Relaxed surfaces of NiMoO4 (C2/m)

Miller indices refer to the conventional cell with roughly a = 9.5 Å, b = 8.7 Å, c = 7.6 Å, beta = 114.0°. A slab's termination, or an adsorbate's site, needn't be the most stable one. Unless it was free, the lattice is the bulk crystal's, which may come from another functional.

A (110) slab with CO added as an adsorbate (1 C, 16 Mo, 16 Ni and 65 O atoms), relaxed in r2SCAN+rVV10 with the first 48 atoms held:
98
Lattice="6.4549 0 0 1.8706 14.5197 0 0 0 25.0392" pbc="T T F"
O 0.797 0.085 5.995
O 5.089 1.697 5.982
O 2.46 2.681 6.016
O 6.093 3.987 6.035
O 1.132 6.362 6.026
O 4.96 7.345 5.995
O 2.797 8.957 5.982
O 6.623 9.941 6.016
O 3.801 11.247 6.035
O 5.295 13.622 6.026
O 3.951 5.056 6.051
O 1.659 12.316 6.051
Ni 0.567 2.144 6.236
Ni 3.026 6.903 6.243
Ni 4.729 9.404 6.236
Ni 7.188 14.162 6.243
Mo 4.076 3.204 6.466
Mo 5.971 5.835 6.471
Mo 1.784 10.463 6.466
Mo 3.679 13.095 6.471
O 0.568 2.162 8.175
O 4.135 3.207 8.188
O 5.917 5.813 8.194
O 3.015 6.907 8.183
O 4.731 9.421 8.175
O 1.843 10.466 8.188
O 3.625 13.073 8.194
O 7.178 14.167 8.183
Mo 0.71 2.221 9.897
Mo 2.88 6.848 9.906
Mo 4.873 9.481 9.897
Mo 7.043 14.107 9.906
Ni 4.202 3.283 10.143
Ni 5.839 5.784 10.149
Ni 1.91 10.542 10.143
Ni 3.547 13.044 10.149
O 2.331 2.724 10.196
O 1.259 6.346 10.205
O 6.494 9.984 10.196
O 5.421 13.606 10.205
O 0.859 0.354 10.309
O 5.038 1.451 10.321
O 6.21 3.798 10.328
O 3.826 5.257 10.318
O 5.022 7.614 10.309
O 2.746 8.711 10.321
O 3.918 11.057 10.328
O 7.989 12.517 10.318
O 0.337 2.002 12.217
O 4.404 3.468 12.22
O 5.581 5.81 12.224
O 4.502 9.266 12.216
O 2.118 10.724 12.209
O 3.289 13.07 12.216
O 7.467 14.167 12.228
O 2.904 0.916 12.327
O 3.31 6.905 12.251
O 7.071 8.174 12.324
O 5.997 11.797 12.342
Ni 4.778 1.479 12.39
Ni 6.419 3.978 12.379
O 1.841 4.543 12.385
Ni 2.49 8.737 12.387
Ni 4.126 11.24 12.393
Mo 1.284 0.413 12.63
Mo 5.449 7.675 12.626
Mo 7.618 12.3 12.639
Mo 3.462 5.043 12.693
O 4.686 1.415 14.345
O 6.426 4.009 14.313
O 5.317 7.629 14.349
O 2.401 8.732 14.34
O 4.199 11.331 14.347
O 1.154 0.353 14.353
O 3.609 5.104 14.416
O 7.765 12.359 14.361
Mo 6.505 4.03 16.031
Mo 4.652 1.396 16.067
Mo 2.352 8.711 16.062
Mo 4.263 11.331 16.069
Ni 1.143 0.354 16.293
Ni 5.306 7.634 16.278
Ni 7.771 12.377 16.299
O 1.67 4.53 16.447
O 3.034 0.888 16.537
O 6.657 2.173 16.479
O 4.534 3.246 16.503
Ni 3.58 5.111 16.451
O 5.564 5.572 16.525
O 3.371 7.217 16.543
O 7.194 8.175 16.518
O 4.385 9.483 16.48
O 2.239 10.549 16.509
O 5.88 11.848 16.52
O 7.531 14.41 16.544
O 3.25 12.831 16.562
C 3.545 5.114 18.415
O 3.586 5.127 19.54

A (110) slab with CO added as an adsorbate (1 C, 16 Mo, 16 Ni and 65 O atoms), relaxed in r2SCAN+rVV10 with the first 48 atoms held:
98
Lattice="6.4549 0 0 1.8706 14.5197 0 0 0 25.0392" pbc="T T F"
O 0.797 0.085 5.995
O 5.089 1.697 5.982
O 2.46 2.681 6.016
O 6.093 3.987 6.035
O 1.132 6.362 6.026
O 4.96 7.345 5.995
O 2.797 8.957 5.982
O 6.623 9.941 6.016
O 3.801 11.247 6.035
O 5.295 13.622 6.026
O 3.951 5.056 6.051
O 1.659 12.316 6.051
Ni 0.567 2.144 6.236
Ni 3.026 6.903 6.243
Ni 4.729 9.404 6.236
Ni 7.188 14.162 6.243
Mo 4.076 3.204 6.466
Mo 5.971 5.835 6.471
Mo 1.784 10.463 6.466
Mo 3.679 13.095 6.471
O 0.568 2.162 8.175
O 4.135 3.207 8.188
O 5.917 5.813 8.194
O 3.015 6.907 8.183
O 4.731 9.421 8.175
O 1.843 10.466 8.188
O 3.625 13.073 8.194
O 7.178 14.167 8.183
Mo 0.71 2.221 9.897
Mo 2.88 6.848 9.906
Mo 4.873 9.481 9.897
Mo 7.043 14.107 9.906
Ni 4.202 3.283 10.143
Ni 5.839 5.784 10.149
Ni 1.91 10.542 10.143
Ni 3.547 13.044 10.149
O 2.331 2.724 10.196
O 1.259 6.346 10.205
O 6.494 9.984 10.196
O 5.421 13.606 10.205
O 0.859 0.354 10.309
O 5.038 1.451 10.321
O 6.21 3.798 10.328
O 3.826 5.257 10.318
O 5.022 7.614 10.309
O 2.746 8.711 10.321
O 3.918 11.057 10.328
O 7.989 12.517 10.318
O 0.336 2.004 12.22
O 4.408 3.462 12.208
O 5.582 5.809 12.214
O 3.302 6.906 12.232
O 4.502 9.264 12.219
O 2.117 10.721 12.215
O 3.287 13.069 12.217
O 7.466 14.168 12.224
O 2.904 0.915 12.332
O 1.831 4.535 12.34
O 7.074 8.176 12.347
O 5.994 11.796 12.336
Ni 4.778 1.477 12.389
Ni 6.415 3.977 12.394
Ni 2.493 8.738 12.419
Ni 4.124 11.237 12.392
Mo 1.282 0.413 12.631
Mo 3.451 5.038 12.637
Mo 5.449 7.672 12.626
Mo 7.615 12.299 12.635
O 4.697 1.444 14.344
O 6.485 4.053 14.349
O 5.297 7.608 14.345
O 4.197 11.312 14.343
O 1.145 0.355 14.354
O 3.596 5.087 14.359
O 2.42 8.71 14.388
O 7.751 12.374 14.356
Mo 4.644 1.422 16.067
Mo 6.54 4.053 16.071
Mo 2.333 8.684 16.115
Mo 4.243 11.321 16.065
Ni 1.137 0.359 16.292
Ni 3.594 5.104 16.293
Ni 5.278 7.608 16.275
Ni 7.754 12.387 16.29
O 3.028 0.9 16.515
O 6.665 2.201 16.486
O 4.525 3.269 16.506
O 1.701 4.572 16.528
O 3.362 7.145 16.512
O 7.153 8.149 16.48
O 4.371 9.472 16.507
O 2.22 10.563 16.457
O 5.86 11.845 16.52
O 7.526 14.435 16.546
O 5.527 5.557 16.557
O 3.239 12.833 16.552
C 2.57 8.749 18.664
O 2.851 8.75 19.753

A (110) slab (16 Mo, 16 Ni and 64 O atoms), relaxed in r2SCAN+rVV10 with the first 48 atoms held:
96
Lattice="6.4549 0 0 1.8706 14.5197 0 0 0 25.0392" pbc="T T F"
O 0.797 0.085 5.995
O 5.089 1.697 5.982
O 2.46 2.681 6.016
O 6.093 3.987 6.035
O 1.132 6.362 6.026
O 4.96 7.345 5.995
O 2.797 8.957 5.982
O 6.623 9.941 6.016
O 3.801 11.247 6.035
O 5.295 13.622 6.026
O 3.951 5.056 6.051
O 1.659 12.316 6.051
Ni 0.567 2.144 6.236
Ni 3.026 6.903 6.243
Ni 4.729 9.404 6.236
Ni 7.188 14.162 6.243
Mo 4.076 3.204 6.466
Mo 5.971 5.835 6.471
Mo 1.784 10.463 6.466
Mo 3.679 13.095 6.471
O 0.568 2.162 8.175
O 4.135 3.207 8.188
O 5.917 5.813 8.194
O 3.015 6.907 8.183
O 4.731 9.421 8.175
O 1.843 10.466 8.188
O 3.625 13.073 8.194
O 7.178 14.167 8.183
Mo 0.71 2.221 9.897
Mo 2.88 6.848 9.906
Mo 4.873 9.481 9.897
Mo 7.043 14.107 9.906
Ni 4.202 3.283 10.143
Ni 5.839 5.784 10.149
Ni 1.91 10.542 10.143
Ni 3.547 13.044 10.149
O 2.331 2.724 10.196
O 1.259 6.346 10.205
O 6.494 9.984 10.196
O 5.421 13.606 10.205
O 0.859 0.354 10.309
O 5.038 1.451 10.321
O 6.21 3.798 10.328
O 3.826 5.257 10.318
O 5.022 7.614 10.309
O 2.746 8.711 10.321
O 3.918 11.057 10.328
O 7.989 12.517 10.318
O 0.336 2.003 12.222
O 4.407 3.463 12.212
O 5.58 5.809 12.22
O 3.305 6.906 12.233
O 4.5 9.263 12.221
O 2.115 10.722 12.211
O 3.287 13.069 12.219
O 7.466 14.166 12.231
O 2.903 0.914 12.333
O 1.831 4.536 12.349
O 7.067 8.174 12.333
O 5.994 11.796 12.345
Ni 4.778 1.476 12.392
Ni 6.415 3.977 12.397
Ni 2.487 8.736 12.392
Ni 4.123 11.237 12.397
Mo 1.282 0.412 12.634
Mo 3.453 5.039 12.644
Mo 5.446 7.672 12.633
Mo 7.615 12.298 12.643
O 4.692 1.443 14.348
O 2.405 8.705 14.347
O 1.147 0.353 14.357
O 6.474 4.047 14.351
O 3.598 5.099 14.366
O 5.311 7.614 14.356
O 4.188 11.313 14.351
O 7.757 12.357 14.365
Mo 4.643 1.421 16.071
Mo 6.538 4.051 16.074
Mo 2.353 8.68 16.07
Mo 4.246 11.313 16.074
Ni 1.134 0.354 16.297
Ni 3.595 5.11 16.304
Ni 5.299 7.614 16.296
Ni 7.755 12.371 16.304
O 3.027 0.897 16.52
O 6.662 2.198 16.49
O 4.523 3.269 16.507
O 1.702 4.572 16.517
O 3.364 7.171 16.545
O 7.192 8.155 16.516
O 4.373 9.46 16.487
O 2.231 10.528 16.507
O 5.863 11.834 16.524
O 7.524 14.429 16.542
O 5.528 5.559 16.558
O 3.233 12.82 16.559

A (110) slab (16 Mo, 16 Ni and 64 O atoms), relaxed in HSE06+D4 with the first 48 atoms held:
96
Lattice="6.4549 0 0 1.8706 14.5197 0 0 0 25.0392" pbc="T T F"
O 0.797 0.085 5.995
O 5.089 1.697 5.982
O 2.46 2.681 6.016
O 6.093 3.987 6.035
O 1.132 6.362 6.026
O 4.96 7.345 5.995
O 2.797 8.957 5.982
O 6.623 9.941 6.016
O 3.801 11.247 6.035
O 5.295 13.622 6.026
O 3.951 5.056 6.051
O 1.659 12.316 6.051
Ni 0.567 2.144 6.236
Ni 3.026 6.903 6.243
Ni 4.729 9.404 6.236
Ni 7.188 14.162 6.243
Mo 4.076 3.204 6.466
Mo 5.971 5.835 6.471
Mo 1.784 10.463 6.466
Mo 3.679 13.095 6.471
O 0.568 2.162 8.175
O 4.135 3.207 8.188
O 5.917 5.813 8.194
O 3.015 6.907 8.183
O 4.731 9.421 8.175
O 1.843 10.466 8.188
O 3.625 13.073 8.194
O 7.178 14.167 8.183
Mo 0.71 2.221 9.897
Mo 2.88 6.848 9.906
Mo 4.873 9.481 9.897
Mo 7.043 14.107 9.906
Ni 4.202 3.283 10.143
Ni 5.839 5.784 10.149
Ni 1.91 10.542 10.143
Ni 3.547 13.044 10.149
O 2.331 2.724 10.196
O 1.259 6.346 10.205
O 6.494 9.984 10.196
O 5.421 13.606 10.205
O 0.859 0.354 10.309
O 5.038 1.451 10.321
O 6.21 3.798 10.328
O 3.826 5.257 10.318
O 5.022 7.614 10.309
O 2.746 8.711 10.321
O 3.918 11.057 10.328
O 7.989 12.517 10.318
O 0.349 1.997 12.204
O 4.4 3.484 12.232
O 5.565 5.826 12.238
O 3.305 6.903 12.213
O 4.512 9.257 12.204
O 2.108 10.744 12.232
O 3.273 13.086 12.238
O 7.468 14.163 12.213
O 2.879 0.904 12.342
O 7.042 8.163 12.342
Ni 4.775 1.48 12.396
Ni 6.419 3.984 12.404
O 1.857 4.551 12.352
Ni 2.483 8.74 12.396
Ni 4.127 11.244 12.404
O 6.02 11.811 12.352
Mo 1.273 0.415 12.628
Mo 3.46 5.048 12.639
Mo 5.436 7.675 12.628
Mo 7.623 12.308 12.639
O 1.138 0.375 14.331
O 3.584 5.121 14.341
O 5.301 7.635 14.331
O 7.747 12.381 14.341
O 4.686 1.437 14.374
O 6.501 4.062 14.381
O 2.393 8.697 14.374
O 4.209 11.322 14.382
Mo 4.653 1.433 16.078
Mo 6.529 4.058 16.085
Mo 2.361 8.693 16.078
Mo 4.237 11.318 16.085
Ni 1.142 0.371 16.306
Ni 3.582 5.119 16.313
Ni 5.305 7.631 16.306
Ni 7.745 12.378 16.313
O 3.055 0.921 16.536
O 6.652 2.219 16.492
O 4.529 3.27 16.496
O 1.67 4.568 16.549
O 7.218 8.181 16.536
O 4.36 9.479 16.492
O 2.237 10.53 16.496
O 5.833 11.828 16.549
O 5.53 5.551 16.559
O 3.356 7.199 16.555
O 3.238 12.811 16.56
O 7.519 14.459 16.555

A (110) slab with CO added as an adsorbate (1 C, 16 Mo, 16 Ni and 65 O atoms), relaxed in HSE06+D4 with the first 48 atoms held:
98
Lattice="6.4549 0 0 1.8706 14.5197 0 0 0 25.0392" pbc="T T F"
O 0.797 0.085 5.995
O 5.089 1.697 5.982
O 2.46 2.681 6.016
O 6.093 3.987 6.035
O 1.132 6.362 6.026
O 4.96 7.345 5.995
O 2.797 8.957 5.982
O 6.623 9.941 6.016
O 3.801 11.247 6.035
O 5.295 13.622 6.026
O 3.951 5.056 6.051
O 1.659 12.316 6.051
Ni 0.567 2.144 6.236
Ni 3.026 6.903 6.243
Ni 4.729 9.404 6.236
Ni 7.188 14.162 6.243
Mo 4.076 3.204 6.466
Mo 5.971 5.835 6.471
Mo 1.784 10.463 6.466
Mo 3.679 13.095 6.471
O 0.568 2.162 8.175
O 4.135 3.207 8.188
O 5.917 5.813 8.194
O 3.015 6.907 8.183
O 4.731 9.421 8.175
O 1.843 10.466 8.188
O 3.625 13.073 8.194
O 7.178 14.167 8.183
Mo 0.71 2.221 9.897
Mo 2.88 6.848 9.906
Mo 4.873 9.481 9.897
Mo 7.043 14.107 9.906
Ni 4.202 3.283 10.143
Ni 5.839 5.784 10.149
Ni 1.91 10.542 10.143
Ni 3.547 13.044 10.149
O 2.331 2.724 10.196
O 1.259 6.346 10.205
O 6.494 9.984 10.196
O 5.421 13.606 10.205
O 0.859 0.354 10.309
O 5.038 1.451 10.321
O 6.21 3.798 10.328
O 3.826 5.257 10.318
O 5.022 7.614 10.309
O 2.746 8.711 10.321
O 3.918 11.057 10.328
O 7.989 12.517 10.318
O 0.35 1.997 12.2
O 4.398 3.488 12.24
O 5.566 5.828 12.243
O 3.31 6.904 12.23
O 4.513 9.261 12.199
O 2.109 10.745 12.23
O 3.275 13.087 12.236
O 7.468 14.165 12.211
O 2.879 0.905 12.339
O 7.043 8.165 12.338
Ni 4.775 1.483 12.396
Ni 6.422 3.985 12.391
O 1.864 4.558 12.381
Ni 2.485 8.74 12.394
Ni 4.129 11.246 12.401
O 6.022 11.813 12.35
Mo 1.275 0.417 12.626
Mo 5.437 7.677 12.624
Mo 7.625 12.309 12.636
Mo 3.467 5.052 12.679
O 1.141 0.376 14.329
O 5.301 7.648 14.326
O 7.752 12.383 14.338
O 4.675 1.421 14.375
O 6.464 4.035 14.351
O 3.591 5.123 14.382
O 2.39 8.723 14.373
O 4.215 11.343 14.378
Mo 4.658 1.418 16.078
Mo 6.497 4.046 16.052
Mo 2.357 8.722 16.076
Mo 4.248 11.34 16.081
Ni 1.146 0.376 16.303
Ni 5.307 7.654 16.289
Ni 7.755 12.389 16.309
Ni 3.567 5.122 16.432
O 6.642 2.199 16.487
O 4.537 3.257 16.502
O 1.639 4.536 16.504
O 5.555 5.566 16.534
O 7.217 8.201 16.54
O 4.368 9.505 16.488
O 2.24 10.552 16.503
O 5.844 11.846 16.548
O 3.059 0.921 16.557
O 3.359 7.245 16.563
O 3.249 12.828 16.564
O 7.52 14.445 16.555
C 3.508 5.119 18.509
O 3.5 5.124 19.627
